Relaxed structures: Fm-3m HgF2(110) on P21/c Ca3WO6(001)

3 cells of HgF2(110) on 2 of Ca3WO6(001), with [001] along [100]; the film is strained by −0.4% and −1.1% in the plane and +1.3% along its normal. The learned potential PET-MAD placed the film on the substrate, for up to three pairs of terminations. DFT then relaxed up to 6 Å on each side of the interface, with the rest of the substrate held and the rest of the film rigid, and the same atoms of each slab alone.

The interface (30 Ca, 72 F, 36 Hg, 60 O and 10 W atoms), relaxed in r2SCAN+rVV10:
208
Lattice="5.5181 0 0 0 11.6228 0 0 0 56" pbc="T T F"
O 0.948 4.418 6.732
O 0.948 10.23 6.732
O 1.636 1.131 7.262
Ca 2.792 3.073 7.301
O 1.636 6.942 7.262
Ca 2.792 8.884 7.301
W 0.288 5.799 7.7
W 0.288 11.61 7.7
O 4.601 1.487 7.895
O 4.601 7.299 7.895
O 4.194 4.713 8.007
O 4.194 10.525 8.007
Ca 3.065 0.414 9.362
Ca 5.452 3.156 9.421
O 0.895 5.412 9.371
Ca 3.065 6.225 9.362
Ca 5.452 8.967 9.421
O 0.895 11.223 9.371
O 2.243 2.666 9.606
O 2.243 8.477 9.606
O 3.798 4.499 10.901
O 3.798 10.31 10.901
O 4.402 1.844 10.982
O 4.402 7.655 10.982
W 2.839 2.919 11.416
W 2.839 8.73 11.416
Ca 0.091 5.791 11.49
Ca 0.091 11.603 11.49
O 1.284 3.922 11.838
O 1.284 9.733 11.838
O 1.936 1.302 12
O 1.936 7.113 12
O 3.485 3.217 13.228
O 3.485 9.028 13.228
Ca 0.178 2.558 13.377
Ca 0.178 8.369 13.377
Ca 2.752 5.464 13.473
Ca 2.752 11.275 13.473
O 4.964 0.311 13.622
O 4.964 6.122 13.622
O 0.994 4.208 14.85
O 0.994 10.019 14.85
O 1.647 1.016 15.012
O 1.647 6.827 15.012
W 0.073 0 15.417
Ca 2.833 2.906 15.417
W 0.073 5.811 15.417
Ca 2.833 8.717 15.417
O 4.019 4.796 15.821
O 4.019 10.607 15.821
O 4.671 1.604 15.983
O 4.671 7.415 15.983
O 0.702 5.5 17.212
O 0.702 11.312 17.212
Ca 2.913 0.348 17.36
Ca 2.913 6.159 17.36
Ca 5.487 3.253 17.457
Ca 5.487 9.065 17.457
O 2.18 2.595 17.605
O 2.18 8.406 17.605
O 3.729 4.51 18.834
O 3.729 10.321 18.834
O 4.381 1.89 18.996
O 4.381 7.701 18.996
Ca 0.049 0 19.4
W 2.808 2.906 19.4
Ca 0.049 5.811 19.4
W 2.808 8.717 19.4
O 1.235 3.922 19.805
O 1.235 9.733 19.805
O 1.887 1.302 19.967
O 1.887 7.113 19.967
O 3.42 3.18 21.206
O 3.447 9.048 21.196
Ca 0.123 2.597 21.303
Ca 0.138 8.305 21.343
Ca 2.709 5.458 21.423
Ca 2.696 11.27 21.392
O 4.91 0.292 21.646
O 4.892 6.069 21.566
O 0.981 4.19 22.674
O 1.547 6.902 22.839
O 1.009 10.044 22.789
O 1.613 1.027 22.949
W 0.097 5.789 23.383
Ca 2.794 8.699 23.415
W 0.098 11.611 23.359
Ca 2.735 2.935 23.457
O 4.053 4.73 23.883
O 4.658 1.526 24.046
O 4.621 7.352 23.956
O 4.134 10.534 23.953
O 0.915 5.366 24.977
O 0.944 11.212 25.223
Ca 5.379 3.309 25.364
Ca 5.373 8.989 25.397
Ca 3.24 0.375 25.499
Ca 3.038 6.175 25.494
O 2.037 8.309 25.495
O 1.997 2.433 25.658
F 4.347 4.701 26.807
F 4.554 1.788 26.946
F 4.525 7.445 26.879
F 4.258 10.389 26.929
Hg 0.89 0.229 27.241
Hg 2.171 3.611 27.348
Hg 2.081 8.376 27.521
F 1.951 5.889 27.594
F 2.104 1.407 28.701
Hg 4.841 5.972 28.699
F 2.004 10.342 28.804
F 0.436 3.885 29.019
F 0.437 8.014 29.143
F 5.212 0.146 29.286
Hg 4.347 2.236 29.299
F 3.202 4.188 29.338
Hg 4.331 9.712 29.284
F 3.217 7.731 29.403
F 0.008 5.909 30.93
Hg 1.582 0.109 31.057
F 2.993 1.958 31.164
F 0.286 2.083 31.164
Hg 1.575 4.029 31.155
Hg 1.573 7.833 31.202
F 0.255 9.804 31.177
F 2.996 9.883 31.215
F 2.762 5.915 31.365
F 0.208 0.112 33.129
F 2.967 0.112 33.129
Hg 4.346 2.049 33.129
F 0.208 3.987 33.129
F 2.967 3.987 33.129
Hg 4.346 5.924 33.129
F 0.208 7.861 33.129
F 2.967 7.861 33.129
Hg 4.346 9.798 33.129
Hg 1.587 0.112 35.113
F 0.208 2.049 35.113
F 2.967 2.049 35.113
Hg 1.587 3.987 35.113
F 0.208 5.924 35.113
F 2.967 5.924 35.113
Hg 1.587 7.861 35.113
F 0.208 9.798 35.113
F 2.967 9.798 35.113
F 0.208 0.112 37.097
F 2.967 0.112 37.097
Hg 4.346 2.049 37.097
F 0.208 3.987 37.097
F 2.967 3.987 37.097
Hg 4.346 5.924 37.097
F 0.208 7.861 37.097
F 2.967 7.861 37.097
Hg 4.346 9.798 37.097
Hg 1.587 0.112 39.082
F 0.208 2.049 39.082
F 2.967 2.049 39.082
Hg 1.587 3.987 39.082
F 0.208 5.924 39.082
F 2.967 5.924 39.082
Hg 1.587 7.861 39.082
F 0.208 9.798 39.082
F 2.967 9.798 39.082
F 0.208 0.112 41.067
F 2.967 0.112 41.067
Hg 4.346 2.049 41.067
F 0.208 3.987 41.067
F 2.967 3.987 41.067
Hg 4.346 5.924 41.067
F 0.208 7.861 41.067
F 2.967 7.861 41.067
Hg 4.346 9.798 41.067
Hg 1.587 0.112 43.051
F 0.208 2.049 43.051
F 2.967 2.049 43.051
Hg 1.587 3.987 43.051
F 0.208 5.924 43.051
F 2.967 5.924 43.051
Hg 1.587 7.861 43.051
F 0.208 9.798 43.051
F 2.967 9.798 43.051
F 0.198 0.047 45.027
F 2.97 0.178 45.028
Hg 4.346 2.048 45.024
F 0.198 3.921 45.027
F 2.97 4.053 45.028
Hg 4.346 5.923 45.024
F 0.198 7.795 45.027
F 2.97 7.927 45.028
Hg 4.346 9.797 45.024
F 0.246 1.878 47.007
F 2.932 2.222 47.005
F 0.246 5.752 47.007
F 2.932 6.097 47.005
F 0.246 9.627 47.007
F 2.932 9.971 47.005
Hg 1.588 0.113 47.08
Hg 1.588 3.987 47.08
Hg 1.588 7.861 47.08
Hg 4.349 2.051 49.035
Hg 4.349 5.925 49.035
Hg 4.349 9.799 49.035
F 0.157 3.622 49.145
F 0.157 7.496 49.145
F 0.157 11.37 49.145
F 3.013 0.489 49.154
F 3.013 4.363 49.154
F 3.013 8.237 49.154

The strained slab of Fm-3m HgF2(110) alone (72 F and 36 Hg atoms), relaxed in r2SCAN+rVV10:
108
Lattice="5.5181 0 0 0 11.6228 0 0 0 35.84" pbc="T T F"
F 2.85 1.559 6.925
F 0.193 2.313 6.92
F 2.848 5.432 6.928
F 0.176 6.174 6.911
F 2.833 9.295 6.929
F 0.201 10.061 6.924
Hg 1.517 3.877 7.034
Hg 1.507 7.735 7.031
Hg 1.525 11.621 7.039
F 0.123 0.174 9.029
Hg 4.285 1.934 8.972
F 2.933 3.696 9.026
F 0.107 4.058 9.03
Hg 4.275 5.816 8.967
F 2.922 7.576 9.019
F 0.11 7.928 9.03
Hg 4.275 9.69 8.969
F 2.925 11.444 9.039
F 2.9 1.859 10.993
F 0.139 2.007 10.993
Hg 1.516 3.873 11.004
F 2.898 5.736 10.99
F 0.137 5.881 10.982
Hg 1.518 7.742 11.001
F 2.899 9.605 10.991
F 0.139 9.754 10.99
Hg 1.518 11.619 11.014
F 0.139 0.002 12.959
F 2.898 0.002 12.959
Hg 4.278 1.939 12.959
F 0.139 3.876 12.959
F 2.898 3.876 12.959
Hg 4.278 5.813 12.959
F 0.139 7.75 12.959
F 2.898 7.75 12.959
Hg 4.278 9.687 12.959
Hg 1.519 0.002 14.943
F 0.139 1.939 14.943
F 2.898 1.939 14.943
Hg 1.519 3.876 14.943
F 0.139 5.813 14.943
F 2.898 5.813 14.943
Hg 1.519 7.75 14.943
F 0.139 9.687 14.943
F 2.898 9.687 14.943
F 0.139 0.002 16.928
F 2.898 0.002 16.928
Hg 4.278 1.939 16.928
F 0.139 3.876 16.928
F 2.898 3.876 16.928
Hg 4.278 5.813 16.928
F 0.139 7.75 16.928
F 2.898 7.75 16.928
Hg 4.278 9.687 16.928
Hg 1.519 0.002 18.913
F 0.139 1.939 18.913
F 2.898 1.939 18.913
Hg 1.519 3.876 18.913
F 0.139 5.813 18.913
F 2.898 5.813 18.913
Hg 1.519 7.75 18.913
F 0.139 9.687 18.913
F 2.898 9.687 18.913
F 0.139 0.002 20.897
F 2.898 0.002 20.897
Hg 4.278 1.939 20.897
F 0.139 3.876 20.897
F 2.898 3.876 20.897
Hg 4.278 5.813 20.897
F 0.139 7.75 20.897
F 2.898 7.75 20.897
Hg 4.278 9.687 20.897
Hg 1.519 0.002 22.881
F 0.139 1.939 22.881
F 2.898 1.939 22.881
Hg 1.519 3.876 22.881
F 0.139 5.813 22.881
F 2.898 5.813 22.881
Hg 1.519 7.75 22.881
F 0.139 9.687 22.881
F 2.898 9.687 22.881
F 2.902 0.068 24.858
Hg 4.278 1.938 24.855
F 0.129 3.811 24.858
F 2.902 3.942 24.858
Hg 4.278 5.812 24.855
F 0.129 7.685 24.858
F 2.902 7.816 24.858
Hg 4.278 9.686 24.855
F 0.129 11.559 24.858
F 0.177 1.768 26.838
F 2.863 2.112 26.836
F 0.177 5.642 26.838
F 2.863 5.986 26.836
F 0.177 9.516 26.838
F 2.863 9.86 26.836
Hg 1.52 0.002 26.91
Hg 1.52 3.876 26.91
Hg 1.52 7.751 26.91
Hg 4.28 1.94 28.865
Hg 4.28 5.815 28.865
Hg 4.28 9.689 28.865
F 2.945 0.378 28.984
F 0.088 3.512 28.976
F 2.945 4.253 28.984
F 0.088 7.386 28.976
F 2.945 8.127 28.984
F 0.088 11.26 28.976

The interface (30 Ca, 72 F, 36 Hg, 60 O and 10 W atoms), relaxed in r2SCAN+rVV10:
208
Lattice="5.5181 0 0 0 11.6228 0 0 0 56" pbc="T T F"
O 0.672 5.48 6.718
O 0.672 11.291 6.718
O 2.389 2.595 7.04
O 2.389 8.407 7.04
Ca 2.68 0.311 7.059
Ca 0.253 3.37 7.083
Ca 2.68 6.123 7.059
Ca 0.253 9.181 7.083
O 3.769 4.553 8.335
O 3.769 10.365 8.335
O 4.558 1.985 8.517
O 4.558 7.796 8.517
Ca 0.073 0.022 8.846
W 2.929 2.909 8.841
Ca 0.073 5.834 8.846
W 2.929 8.72 8.841
O 1.299 3.881 9.223
O 1.299 9.692 9.223
O 2.031 1.234 9.323
O 2.031 7.046 9.323
O 3.476 3.202 10.669
O 3.476 9.013 10.669
Ca 0.183 2.562 10.795
Ca 0.183 8.374 10.795
Ca 2.757 5.456 10.893
Ca 2.757 11.267 10.893
O 4.964 0.319 11.053
O 4.964 6.131 11.053
O 0.994 4.208 12.271
O 0.994 10.019 12.271
O 1.647 1.016 12.433
O 1.647 6.827 12.433
W 0.073 0 12.837
Ca 2.833 2.906 12.837
W 0.073 5.811 12.837
Ca 2.833 8.717 12.837
O 4.019 4.796 13.241
O 4.019 10.607 13.241
O 4.671 1.604 13.403
O 4.671 7.415 13.403
O 0.702 5.5 14.632
O 0.702 11.312 14.632
Ca 2.913 0.348 14.78
Ca 2.913 6.159 14.78
Ca 5.487 3.253 14.877
Ca 5.487 9.065 14.877
O 2.18 2.595 15.026
O 2.18 8.406 15.026
O 3.729 4.51 16.254
O 3.729 10.321 16.254
O 4.381 1.89 16.416
O 4.381 7.701 16.416
Ca 0.049 0 16.82
W 2.808 2.906 16.82
Ca 0.049 5.811 16.82
W 2.808 8.717 16.82
O 1.235 3.922 17.225
O 1.235 9.733 17.225
O 1.887 1.302 17.387
O 1.887 7.113 17.387
O 3.436 3.217 18.615
O 3.436 9.028 18.615
Ca 0.129 2.558 18.764
Ca 0.129 8.369 18.764
Ca 2.703 5.464 18.86
Ca 2.703 11.275 18.86
O 4.915 0.311 19.009
O 4.915 6.122 19.009
O 0.945 4.208 20.238
O 0.945 10.019 20.238
O 1.62 0.991 20.414
O 1.582 6.841 20.385
W 0.033 0.004 20.816
Ca 2.795 2.905 20.751
W 0.025 5.816 20.827
Ca 2.792 8.697 20.757
O 3.96 4.788 21.22
O 3.987 10.581 21.226
O 4.632 1.601 21.338
O 4.592 7.427 21.36
O 0.621 5.564 22.594
O 0.645 11.315 22.632
Ca 2.889 0.358 22.701
Ca 2.852 6.101 22.792
Ca 5.438 9.047 22.812
O 2.089 2.548 22.886
Ca 5.43 3.308 22.863
O 2.084 8.375 22.982
O 3.745 10.229 24.134
O 4.186 1.808 24.208
O 3.775 4.463 24.186
O 4.243 7.593 24.319
W 2.707 2.997 24.59
W 2.829 8.731 24.631
O 1.175 3.934 24.834
Ca 5.492 0.099 24.898
O 1.17 9.622 25.157
Ca 5.365 5.739 25.346
O 1.893 6.974 25.329
O 1.874 1.353 25.39
F 3.249 3.349 26.523
F 3.374 9.009 26.505
Hg 2.273 6.183 27.125
F 5.032 11.55 27.072
F 5.17 7.129 27.233
F 0.247 4.408 27.287
Hg 0.91 9.396 27.256
Hg 1.525 1.604 27.384
F 2.114 11.069 28.539
F 2.762 5.403 28.945
F 2.1 8.25 28.894
Hg 4.553 3.787 29.041
F 0.376 1.799 29.169
F 3.104 2.055 29.211
F 5.278 9.585 29.195
Hg 4.223 11.615 29.212
Hg 4.259 7.524 29.281
F 0.032 5.734 29.655
Hg 1.568 9.591 31.055
F 0.118 11.569 31.115
Hg 1.679 1.858 31.217
F 0.304 3.642 31.206
F 3.098 3.851 31.162
Hg 1.636 5.682 31.233
F 3.054 7.598 31.228
F 0.316 7.766 31.222
F 2.86 11.444 31.182
F 0.265 1.83 33.153
F 3.024 1.83 33.153
Hg 4.404 3.767 33.153
F 0.265 5.704 33.153
F 3.024 5.704 33.153
Hg 4.404 7.641 33.153
F 0.265 9.578 33.153
F 3.024 9.578 33.153
Hg 4.404 11.515 33.153
Hg 1.645 1.83 35.138
F 0.265 3.767 35.138
F 3.024 3.767 35.138
Hg 1.645 5.704 35.138
F 0.265 7.641 35.138
F 3.024 7.641 35.138
Hg 1.645 9.578 35.138
F 0.265 11.515 35.138
F 3.024 11.515 35.138
F 0.265 1.83 37.123
F 3.024 1.83 37.123
Hg 4.404 3.767 37.123
F 0.265 5.704 37.123
F 3.024 5.704 37.123
Hg 4.404 7.641 37.123
F 0.265 9.578 37.123
F 3.024 9.578 37.123
Hg 4.404 11.515 37.123
Hg 1.645 1.83 39.107
F 0.265 3.767 39.107
F 3.024 3.767 39.107
Hg 1.645 5.704 39.107
F 0.265 7.641 39.107
F 3.024 7.641 39.107
Hg 1.645 9.578 39.107
F 0.265 11.515 39.107
F 3.024 11.515 39.107
F 0.265 1.83 41.092
F 3.024 1.83 41.092
Hg 4.404 3.767 41.092
F 0.265 5.704 41.092
F 3.024 5.704 41.092
Hg 4.404 7.641 41.092
F 0.265 9.578 41.092
F 3.024 9.578 41.092
Hg 4.404 11.515 41.092
Hg 1.645 1.83 43.076
F 0.265 3.767 43.076
F 3.024 3.767 43.076
Hg 1.645 5.704 43.076
F 0.265 7.641 43.076
F 3.024 7.641 43.076
Hg 1.645 9.578 43.076
F 0.265 11.515 43.076
F 3.024 11.515 43.076
Hg 4.403 3.766 45.049
Hg 4.403 7.64 45.049
Hg 4.403 11.514 45.049
F 0.255 1.765 45.052
F 3.027 1.896 45.053
F 0.255 5.639 45.052
F 3.027 5.77 45.053
F 0.255 9.513 45.052
F 3.027 9.645 45.053
F 2.989 0.066 47.03
F 0.303 3.596 47.032
F 2.989 3.94 47.03
F 0.303 7.47 47.032
F 2.989 7.814 47.03
F 0.303 11.344 47.032
Hg 1.645 1.83 47.105
Hg 1.645 5.705 47.105
Hg 1.645 9.579 47.105
Hg 4.406 3.768 49.06
Hg 4.406 7.643 49.06
Hg 4.406 11.517 49.06
F 0.214 1.465 49.17
F 3.071 2.206 49.179
F 0.214 5.34 49.17
F 3.071 6.081 49.179
F 0.214 9.214 49.17
F 3.071 9.955 49.179
